Relaxed structures from a DFT study of AsH3 adsorbed on bare θ-TaN(0001), ending in Ta

They can include metastable forms and reference structures, such as a clean host or a free molecule. Learned potentials proposed many of the starting structures, and made any amorphous part.

A slab (AsH3N36Ta48), relaxed in r2SCAN+rVV10 with the first 36 atoms held:
88
Lattice="10.1499 0 0 -5.0749 8.79 0 0 0 26" pbc="T T F"
Ta 0 0 5
Ta 5.075 0 5
Ta 2.537 1.465 5
Ta 7.612 1.465 5
Ta 0 2.93 5
Ta 5.075 2.93 5
Ta -2.537 4.395 5
Ta 2.537 4.395 5
Ta 0 5.86 5
Ta 5.075 5.86 5
Ta -2.537 7.325 5
Ta 2.537 7.325 5
N 3.383 0 6.44
N 8.458 0 6.44
N 0.846 1.465 6.44
N 5.921 1.465 6.44
N -1.692 2.93 6.44
N 3.383 2.93 6.44
N 0.846 4.395 6.44
N 5.921 4.395 6.44
N -1.692 5.86 6.44
N 3.383 5.86 6.44
N -4.229 7.325 6.44
N 0.846 7.325 6.44
Ta 0 0 7.88
Ta 5.075 0 7.88
Ta 2.537 1.465 7.88
Ta 7.612 1.465 7.88
Ta 0 2.93 7.88
Ta 5.075 2.93 7.88
Ta -2.537 4.395 7.88
Ta 2.537 4.395 7.88
Ta 0 5.86 7.88
Ta 5.075 5.86 7.88
Ta -2.537 7.325 7.88
Ta 2.537 7.325 7.88
N 8.456 0.001 9.326
N 0.845 1.465 9.322
N 5.923 1.464 9.324
N -1.691 2.929 9.331
N 3.385 2.929 9.322
N 0.844 4.394 9.324
N 5.922 4.395 9.322
N -1.691 5.857 9.325
N 3.38 5.86 9.322
N 0.844 7.322 9.325
N 5.919 7.326 9.32
N -1.69 8.788 9.322
Ta 10.146 0.001 10.765
Ta 2.543 1.463 10.762
Ta 7.615 1.469 10.783
Ta 0.001 2.928 10.776
Ta 5.078 2.929 10.764
Ta -2.538 4.394 10.774
Ta 2.537 4.393 10.765
Ta -0.003 5.856 10.775
Ta 5.07 5.864 10.76
Ta -2.538 7.323 10.763
Ta 2.533 7.327 10.768
Ta 0.003 8.787 10.767
N 0.863 1.442 12.17
N 5.921 1.464 12.188
N -1.688 2.934 12.22
N 3.398 2.925 12.181
N 0.851 4.404 12.182
N 5.898 4.402 12.165
N -1.692 5.869 12.186
N 3.376 5.86 12.179
N 0.834 7.313 12.192
N 5.913 7.331 12.175
N -1.689 8.782 12.178
N 3.38 8.787 12.193
Ta 0.031 0.008 13.637
Ta 2.542 1.438 13.633
Ta 5.1 2.93 13.631
Ta 2.552 4.413 13.638
Ta 5.068 5.875 13.635
Ta 2.516 7.302 13.64
Ta -2.565 7.352 13.641
Ta 0.002 8.774 13.644
Ta 7.59 1.469 13.671
Ta 0.097 2.912 13.659
Ta 7.535 4.461 13.657
Ta 0.003 5.849 13.673
H 3.406 2.928 14.735
H 3.371 8.773 14.74
As -1.415 3.408 15.564
H -1.555 3.179 17.038

A slab (AsH3N36Ta48), relaxed in r2SCAN+rVV10 with the first 36 atoms held:
88
Lattice="10.1499 0 0 -5.0749 8.79 0 0 0 26" pbc="T T F"
Ta 0 0 5
Ta 5.075 0 5
Ta 2.537 1.465 5
Ta 7.612 1.465 5
Ta 0 2.93 5
Ta 5.075 2.93 5
Ta -2.537 4.395 5
Ta 2.537 4.395 5
Ta 0 5.86 5
Ta 5.075 5.86 5
Ta -2.537 7.325 5
Ta 2.537 7.325 5
N 3.383 0 6.44
N 8.458 0 6.44
N 0.846 1.465 6.44
N 5.921 1.465 6.44
N -1.692 2.93 6.44
N 3.383 2.93 6.44
N 0.846 4.395 6.44
N 5.921 4.395 6.44
N -1.692 5.86 6.44
N 3.383 5.86 6.44
N -4.229 7.325 6.44
N 0.846 7.325 6.44
Ta 0 0 7.88
Ta 5.075 0 7.88
Ta 2.537 1.465 7.88
Ta 7.612 1.465 7.88
Ta 0 2.93 7.88
Ta 5.075 2.93 7.88
Ta -2.537 4.395 7.88
Ta 2.537 4.395 7.88
Ta 0 5.86 7.88
Ta 5.075 5.86 7.88
Ta -2.537 7.325 7.88
Ta 2.537 7.325 7.88
N 8.456 0.001 9.321
N 0.847 1.462 9.321
N 5.918 1.467 9.325
N -1.694 2.932 9.322
N 3.385 2.928 9.323
N 0.848 4.394 9.319
N 5.92 4.395 9.331
N -1.694 5.857 9.324
N 3.385 5.861 9.323
N 0.845 7.325 9.321
N 5.92 7.322 9.325
N -1.693 8.786 9.322
Ta 5.072 0.001 10.767
Ta 10.149 -0.001 10.765
Ta 2.54 1.46 10.765
Ta 7.609 1.468 10.766
Ta 0.005 2.929 10.759
Ta 5.074 2.934 10.783
Ta -2.537 4.395 10.778
Ta 2.541 4.395 10.764
Ta 0.001 5.857 10.761
Ta 5.073 5.86 10.78
Ta -2.541 7.319 10.773
Ta 2.534 7.33 10.763
N 8.45 0.011 12.181
N 0.85 1.463 12.179
N 5.917 1.463 12.19
N -1.674 2.917 12.169
N 3.374 2.924 12.183
N 0.859 4.387 12.173
N 5.919 4.4 12.226
N -1.678 5.864 12.177
N 3.358 5.865 12.172
N -4.229 7.336 12.182
N 0.84 7.319 12.178
N -1.701 8.772 12.188
Ta 10.131 0.02 13.643
Ta 2.527 1.444 13.639
Ta 7.631 1.486 13.63
Ta 0.012 2.912 13.632
Ta 2.523 4.379 13.637
Ta 0.037 5.858 13.637
Ta 2.526 7.333 13.638
Ta -0.011 8.762 13.63
Ta 5.047 2.936 13.668
Ta -2.441 4.386 13.672
Ta 5.011 5.93 13.668
Ta -2.518 7.324 13.662
H 5.898 1.438 14.729
H 4.187 7.375 14.734
As 6.119 4.701 15.564
H 5.938 4.501 17.035

A slab (AsH3N36Ta48), relaxed in r2SCAN+rVV10 with the first 36 atoms held:
88
Lattice="10.1499 0 0 -5.0749 8.79 0 0 0 26" pbc="T T F"
Ta 0 0 5
Ta 5.075 0 5
Ta 2.537 1.465 5
Ta 7.612 1.465 5
Ta 0 2.93 5
Ta 5.075 2.93 5
Ta -2.537 4.395 5
Ta 2.537 4.395 5
Ta 0 5.86 5
Ta 5.075 5.86 5
Ta -2.537 7.325 5
Ta 2.537 7.325 5
N 3.383 0 6.44
N 8.458 0 6.44
N 0.846 1.465 6.44
N 5.921 1.465 6.44
N -1.692 2.93 6.44
N 3.383 2.93 6.44
N 0.846 4.395 6.44
N 5.921 4.395 6.44
N -1.692 5.86 6.44
N 3.383 5.86 6.44
N -4.229 7.325 6.44
N 0.846 7.325 6.44
Ta 0 0 7.88
Ta 5.075 0 7.88
Ta 2.537 1.465 7.88
Ta 7.612 1.465 7.88
Ta 0 2.93 7.88
Ta 5.075 2.93 7.88
Ta -2.537 4.395 7.88
Ta 2.537 4.395 7.88
Ta 0 5.86 7.88
Ta 5.075 5.86 7.88
Ta -2.537 7.325 7.88
Ta 2.537 7.325 7.88
N 8.457 0 9.322
N 0.845 1.465 9.322
N 5.919 1.466 9.323
N -1.693 2.931 9.323
N 3.384 2.929 9.325
N 0.848 4.395 9.321
N 5.921 4.394 9.33
N -1.693 5.858 9.325
N 3.385 5.859 9.323
N 0.845 7.325 9.323
N 5.919 7.322 9.323
N -1.694 8.788 9.321
Ta 5.073 -0.001 10.764
Ta 10.147 -0.001 10.765
Ta 2.536 1.464 10.765
Ta 7.611 1.467 10.765
Ta 0.001 2.931 10.764
Ta 5.075 2.929 10.778
Ta -2.537 4.394 10.779
Ta 2.542 4.396 10.768
Ta 0.001 5.86 10.766
Ta 5.076 5.858 10.776
Ta -2.541 7.322 10.768
Ta 2.539 7.327 10.767
N 8.453 0.008 12.184
N 0.835 1.462 12.176
N 5.928 1.453 12.175
N 3.368 2.927 12.182
N 8.464 2.917 12.176
N 0.857 4.397 12.18
N 5.92 4.389 12.225
N -1.684 5.87 12.183
N 3.375 5.865 12.178
N -4.231 7.334 12.178
N 0.851 7.33 12.178
N -1.699 8.78 12.181
Ta 5.083 -0.001 13.638
Ta 10.142 0.009 13.645
Ta 2.516 1.429 13.634
Ta 7.605 1.475 13.639
Ta -0.007 2.92 13.638
Ta 2.516 4.409 13.636
Ta 0.043 5.858 13.635
Ta -2.541 7.349 13.636
Ta 5.063 2.901 13.66
Ta -2.511 4.39 13.659
Ta 5.043 5.913 13.687
Ta 2.532 7.333 13.651
H 3.324 2.883 14.734
H -1.629 5.88 14.732
H 5.056 5.859 15.605
As 5.927 4.362 15.663

A slab (AsH3N36Ta48), relaxed in r2SCAN+rVV10 with the first 36 atoms held:
88
Lattice="10.1499 0 0 -5.0749 8.79 0 0 0 26" pbc="T T F"
Ta 0 0 5
Ta 5.075 0 5
Ta 2.537 1.465 5
Ta 7.612 1.465 5
Ta 0 2.93 5
Ta 5.075 2.93 5
Ta -2.537 4.395 5
Ta 2.537 4.395 5
Ta 0 5.86 5
Ta 5.075 5.86 5
Ta -2.537 7.325 5
Ta 2.537 7.325 5
N 3.383 0 6.44
N 8.458 0 6.44
N 0.846 1.465 6.44
N 5.921 1.465 6.44
N -1.692 2.93 6.44
N 3.383 2.93 6.44
N 0.846 4.395 6.44
N 5.921 4.395 6.44
N -1.692 5.86 6.44
N 3.383 5.86 6.44
N -4.229 7.325 6.44
N 0.846 7.325 6.44
Ta 0 0 7.88
Ta 5.075 0 7.88
Ta 2.537 1.465 7.88
Ta 7.612 1.465 7.88
Ta 0 2.93 7.88
Ta 5.075 2.93 7.88
Ta -2.537 4.395 7.88
Ta 2.537 4.395 7.88
Ta 0 5.86 7.88
Ta 5.075 5.86 7.88
Ta -2.537 7.325 7.88
Ta 2.537 7.325 7.88
N 3.383 0.001 9.321
N 8.455 0.001 9.324
N 0.845 1.467 9.324
N 5.923 1.464 9.324
N 3.385 2.929 9.323
N 8.458 2.929 9.331
N 0.844 4.391 9.324
N 5.923 4.394 9.322
N -1.694 5.857 9.322
N 3.382 5.859 9.321
N -4.231 7.327 9.319
N 0.844 7.322 9.322
Ta -0.003 0.005 10.765
Ta 2.541 1.468 10.766
Ta 7.614 1.464 10.781
Ta -0.003 2.928 10.782
Ta 5.08 2.929 10.769
Ta -2.538 4.395 10.78
Ta 2.539 4.392 10.765
Ta -0.003 5.855 10.766
Ta 5.075 5.862 10.761
Ta -2.541 7.327 10.76
Ta 2.533 7.321 10.765
Ta 0 8.787 10.765
N 0.858 1.458 12.181
N 5.911 1.458 12.178
N 3.4 2.931 12.187
N 8.455 2.928 12.231
N 0.852 4.397 12.179
N 5.91 4.403 12.174
N -1.694 5.876 12.171
N 3.385 5.856 12.18
N 0.835 7.31 12.184
N 5.913 7.337 12.173
N -1.694 8.788 12.18
N 3.383 8.768 12.176
Ta 2.566 1.464 13.643
Ta 5.091 2.945 13.645
Ta 2.547 4.405 13.641
Ta -0.025 5.852 13.634
Ta 5.055 5.88 13.634
Ta 2.525 7.291 13.64
Ta -2.546 7.354 13.63
Ta -0.019 8.782 13.642
Ta 5.087 8.764 13.636
Ta 7.587 1.396 13.665
Ta 0.05 2.924 13.665
Ta -2.572 4.468 13.677
H 1.735 2.928 14.708
H 1.665 8.731 14.708
As 8.343 2.95 15.55
H 8.442 2.894 17.039

A slab (AsH3N36Ta48), relaxed in r2SCAN+rVV10 with the first 36 atoms held:
88
Lattice="10.1499 0 0 -5.0749 8.79 0 0 0 26" pbc="T T F"
Ta 0 0 5
Ta 5.075 0 5
Ta 2.537 1.465 5
Ta 7.612 1.465 5
Ta 0 2.93 5
Ta 5.075 2.93 5
Ta -2.537 4.395 5
Ta 2.537 4.395 5
Ta 0 5.86 5
Ta 5.075 5.86 5
Ta -2.537 7.325 5
Ta 2.537 7.325 5
N 3.383 0 6.44
N 8.458 0 6.44
N 0.846 1.465 6.44
N 5.921 1.465 6.44
N -1.692 2.93 6.44
N 3.383 2.93 6.44
N 0.846 4.395 6.44
N 5.921 4.395 6.44
N -1.692 5.86 6.44
N 3.383 5.86 6.44
N -4.229 7.325 6.44
N 0.846 7.325 6.44
Ta 0 0 7.88
Ta 5.075 0 7.88
Ta 2.537 1.465 7.88
Ta 7.612 1.465 7.88
Ta 0 2.93 7.88
Ta 5.075 2.93 7.88
Ta -2.537 4.395 7.88
Ta 2.537 4.395 7.88
Ta 0 5.86 7.88
Ta 5.075 5.86 7.88
Ta -2.537 7.325 7.88
Ta 2.537 7.325 7.88
N 3.382 -0.001 9.329
N 0.848 1.464 9.324
N 5.919 1.463 9.323
N -1.691 2.93 9.323
N 3.381 2.927 9.326
N 0.845 4.396 9.322
N 5.919 4.393 9.321
N -1.692 5.86 9.324
N 3.382 5.859 9.323
N -4.228 7.324 9.325
N 0.845 7.326 9.323
N 3.385 8.789 9.322
Ta 5.075 0 10.773
Ta 2.537 1.464 10.781
Ta 7.614 1.464 10.764
Ta 0.001 2.931 10.765
Ta 5.073 2.926 10.767
Ta 2.535 4.395 10.767
Ta 7.611 4.394 10.764
Ta 0 5.864 10.768
Ta 5.074 5.857 10.764
Ta -2.538 7.324 10.777
Ta 2.539 7.327 10.765
Ta -5.072 8.789 10.767
N 8.465 0.004 12.182
N 0.835 1.466 12.181
N 5.932 1.469 12.177
N -1.691 2.927 12.178
N 3.384 2.936 12.188
N 0.834 4.404 12.183
N 5.917 4.382 12.181
N -1.682 5.843 12.177
N 3.376 5.863 12.177
N 0.853 7.322 12.178
N 5.908 7.318 12.182
N -1.689 8.786 12.223
Ta -0.004 0.02 13.637
Ta 7.632 1.456 13.646
Ta -0.009 2.924 13.641
Ta 5.096 2.936 13.633
Ta 2.513 4.435 13.636
Ta 7.602 4.367 13.644
Ta 5.056 5.842 13.63
Ta -2.531 7.283 13.65
Ta 2.547 7.332 13.647
Ta 2.53 1.482 13.666
Ta -0.01 5.843 13.652
Ta 0.067 8.785 13.679
H 3.368 2.984 14.728
H 5.902 7.281 14.729
H 0.048 8.726 15.609
As -1.662 8.684 15.667

A slab (AsH3N36Ta48), relaxed in rev-vdW-DF2 with the first 36 atoms held:
88
Lattice="10.1844 0 0 -5.0922 8.8199 0 0 0 26.0884" pbc="T T F"
Ta 0 0 5.017
Ta 5.092 0 5.017
Ta 2.546 1.47 5.017
Ta 7.638 1.47 5.017
Ta 0 2.94 5.017
Ta 5.092 2.94 5.017
Ta -2.546 4.41 5.017
Ta 2.546 4.41 5.017
Ta 0 5.88 5.017
Ta 5.092 5.88 5.017
Ta -2.546 7.35 5.017
Ta 2.546 7.35 5.017
N 3.394 0 6.462
N 8.487 0 6.462
N 0.849 1.47 6.462
N 5.941 1.47 6.462
N -1.698 2.94 6.462
N 3.395 2.94 6.462
N 0.849 4.41 6.462
N 5.941 4.41 6.462
N -1.698 5.88 6.462
N 3.394 5.88 6.462
N -4.243 7.35 6.462
N 0.849 7.35 6.462
Ta 0 0 7.907
Ta 5.092 0 7.907
Ta 2.546 1.47 7.907
Ta 7.638 1.47 7.907
Ta 0 2.94 7.907
Ta 5.092 2.94 7.907
Ta -2.546 4.41 7.907
Ta 2.546 4.41 7.907
Ta 0 5.88 7.907
Ta 5.092 5.88 7.907
Ta -2.546 7.35 7.907
Ta 2.546 7.35 7.907
N 3.393 0 9.361
N 8.489 0 9.354
N 0.85 1.469 9.356
N 5.94 1.468 9.355
N -1.697 2.94 9.355
N 3.393 2.938 9.357
N 0.848 4.411 9.354
N 5.939 4.408 9.353
N -1.698 5.881 9.356
N 3.394 5.879 9.355
N -4.242 7.349 9.357
N 0.848 7.352 9.355
Ta 5.091 0 10.808
Ta 2.545 1.469 10.816
Ta 7.64 1.47 10.802
Ta 0.001 2.942 10.801
Ta 5.09 2.936 10.803
Ta 2.543 4.41 10.802
Ta 7.637 4.41 10.801
Ta 0 5.885 10.804
Ta 5.091 5.877 10.801
Ta -2.547 7.349 10.812
Ta 2.547 7.353 10.802
Ta -5.09 8.819 10.804
N 8.492 0.004 12.225
N 0.837 1.47 12.223
N 5.95 1.473 12.22
N -1.697 2.937 12.22
N 3.397 2.947 12.228
N 0.837 4.42 12.225
N 5.938 4.398 12.223
N -1.687 5.863 12.218
N 3.388 5.884 12.219
N 0.854 7.347 12.221
N 5.929 7.345 12.224
N -1.694 8.816 12.265
Ta -0.006 0.02 13.681
Ta 2.536 1.49 13.706
Ta 7.656 1.463 13.691
Ta -0.011 2.932 13.684
Ta 5.113 2.949 13.676
Ta 2.526 4.449 13.678
Ta 7.633 4.385 13.686
Ta -0.007 5.862 13.691
Ta 5.074 5.864 13.674
Ta -2.54 7.309 13.694
Ta 2.551 7.354 13.69
Ta 0.064 8.814 13.723
H 3.38 2.994 14.784
H 5.927 7.307 14.786
As -1.694 8.742 15.725
H 0.049 8.801 15.656

A slab (AsH3N36Ta48), relaxed in vdW-DF2 with the first 36 atoms held:
88
Lattice="10.427 0 0 -5.2135 9.03 0 0 0 26.7098" pbc="T T F"
Ta 0 0 5.136
Ta 5.214 0 5.136
Ta 2.606 1.505 5.136
Ta 7.82 1.505 5.136
Ta 0 3.01 5.136
Ta 5.214 3.01 5.136
Ta -2.606 4.515 5.136
Ta 2.606 4.515 5.136
Ta 0 6.02 5.136
Ta 5.213 6.02 5.136
Ta -2.606 7.525 5.136
Ta 2.606 7.525 5.136
N 3.475 0 6.616
N 8.689 0 6.616
N 0.869 1.505 6.616
N 6.083 1.505 6.616
N -1.738 3.01 6.616
N 3.475 3.01 6.616
N 0.869 4.515 6.616
N 6.083 4.515 6.616
N -1.738 6.02 6.616
N 3.475 6.02 6.616
N -4.345 7.525 6.616
N 0.869 7.525 6.616
Ta 0 0 8.095
Ta 5.214 0 8.095
Ta 2.606 1.505 8.095
Ta 7.82 1.505 8.095
Ta 0 3.01 8.095
Ta 5.214 3.01 8.095
Ta -2.606 4.515 8.095
Ta 2.606 4.515 8.095
Ta 0 6.02 8.095
Ta 5.213 6.02 8.095
Ta -2.606 7.525 8.095
Ta 2.606 7.525 8.095
N 3.474 0 9.585
N 8.691 -0.001 9.576
N 0.87 1.503 9.578
N 6.08 1.503 9.578
N -1.737 3.01 9.577
N 3.474 3.007 9.579
N 0.868 4.516 9.576
N 6.081 4.513 9.575
N -1.739 6.021 9.578
N 3.475 6.019 9.577
N -4.343 7.524 9.579
N 0.868 7.527 9.578
Ta 5.212 0.001 11.071
Ta 2.606 1.503 11.075
Ta 7.821 1.505 11.059
Ta 0.001 3.012 11.058
Ta 5.21 3.004 11.061
Ta -2.608 4.515 11.058
Ta 2.604 4.514 11.059
Ta -0.001 6.027 11.062
Ta 5.213 6.017 11.058
Ta -2.607 7.524 11.073
Ta 2.608 7.528 11.059
Ta -5.211 9.028 11.062
N 8.696 0.006 12.507
N 0.857 1.502 12.506
N 6.091 1.506 12.507
N -1.736 3.008 12.501
N 3.477 3.015 12.509
N 0.86 4.527 12.506
N 6.079 4.5 12.505
N -1.727 6.006 12.502
N 3.468 6.021 12.502
N 0.875 7.528 12.505
N 6.072 7.518 12.506
N -1.739 9.025 12.561
Ta -0.015 0.025 14.01
Ta 2.595 1.532 14.042
Ta 7.837 1.497 14.021
Ta -0.014 2.996 14.014
Ta 5.243 3.028 14.004
Ta 7.816 4.486 14.016
Ta 2.586 4.558 14.009
Ta -0.002 5.987 14.018
Ta 5.197 6.007 14.003
Ta -2.6 7.479 14.035
Ta 2.609 7.526 14.019
Ta 0.068 9.021 14.078
H 3.474 3.08 15.102
H 6.05 7.485 15.105
H -0.038 9.018 16.019
As -1.794 8.967 16.116

A slab (AsH3N36Ta48), relaxed in RPBE with the first 36 atoms held:
88
Lattice="10.2676 0 0 -5.1338 8.892 0 0 0 26.3016" pbc="T T F"
Ta 0 0 5.058
Ta 5.134 0 5.058
Ta 2.566 1.482 5.058
Ta 7.7 1.482 5.058
Ta 0 2.964 5.058
Ta 5.134 2.964 5.058
Ta -2.566 4.446 5.058
Ta 2.566 4.446 5.058
Ta 0 5.928 5.058
Ta 5.134 5.928 5.058
Ta -2.566 7.41 5.058
Ta 2.566 7.41 5.058
N 3.422 0 6.515
N 8.556 0 6.515
N 0.856 1.482 6.515
N 5.99 1.482 6.515
N -1.712 2.964 6.515
N 3.422 2.964 6.515
N 0.856 4.446 6.515
N 5.99 4.446 6.515
N -1.712 5.928 6.515
N 3.422 5.928 6.515
N -4.278 7.41 6.515
N 0.856 7.41 6.515
Ta 0 0 7.971
Ta 5.134 0 7.971
Ta 2.566 1.482 7.971
Ta 7.7 1.482 7.971
Ta 0 2.964 7.971
Ta 5.134 2.964 7.971
Ta -2.566 4.446 7.971
Ta 2.566 4.446 7.971
Ta 0 5.928 7.971
Ta 5.134 5.928 7.971
Ta -2.566 7.41 7.971
Ta 2.566 7.41 7.971
N 3.421 0 9.438
N 8.558 -0.001 9.43
N 0.857 1.481 9.432
N 5.988 1.48 9.432
N -1.711 2.964 9.431
N 3.42 2.961 9.434
N 0.855 4.447 9.431
N 5.988 4.444 9.429
N -1.712 5.928 9.432
N 3.422 5.927 9.431
N -4.277 7.409 9.433
N 0.855 7.411 9.432
Ta 5.133 0 10.898
Ta 2.566 1.481 10.905
Ta 7.702 1.482 10.889
Ta 0.001 2.965 10.889
Ta 5.131 2.959 10.892
Ta 2.564 4.446 10.891
Ta 7.699 4.446 10.889
Ta 0 5.933 10.893
Ta 5.133 5.925 10.889
Ta -2.568 7.409 10.901
Ta 2.568 7.412 10.89
Ta -5.131 8.891 10.893
N 8.563 0.005 12.322
N 0.844 1.482 12.321
N 6 1.485 12.318
N -1.71 2.961 12.318
N 3.425 2.97 12.327
N 5.986 4.433 12.32
N 0.844 4.456 12.322
N -1.701 5.911 12.317
N 3.415 5.931 12.317
N 0.862 7.408 12.319
N 5.976 7.403 12.322
N -1.709 8.888 12.364
Ta -0.007 0.02 13.792
Ta 2.559 1.5 13.819
Ta 7.72 1.475 13.8
Ta -0.01 2.956 13.793
Ta 5.155 2.974 13.786
Ta 7.692 4.419 13.796
Ta 2.545 4.486 13.788
Ta -0.008 5.907 13.803
Ta 5.115 5.912 13.783
Ta -2.562 7.37 13.807
Ta 2.574 7.415 13.799
Ta 0.065 8.887 13.838
H 3.406 3.019 14.892
H 5.973 7.364 14.894
H 0.044 8.841 15.778
As -1.698 8.8 15.857
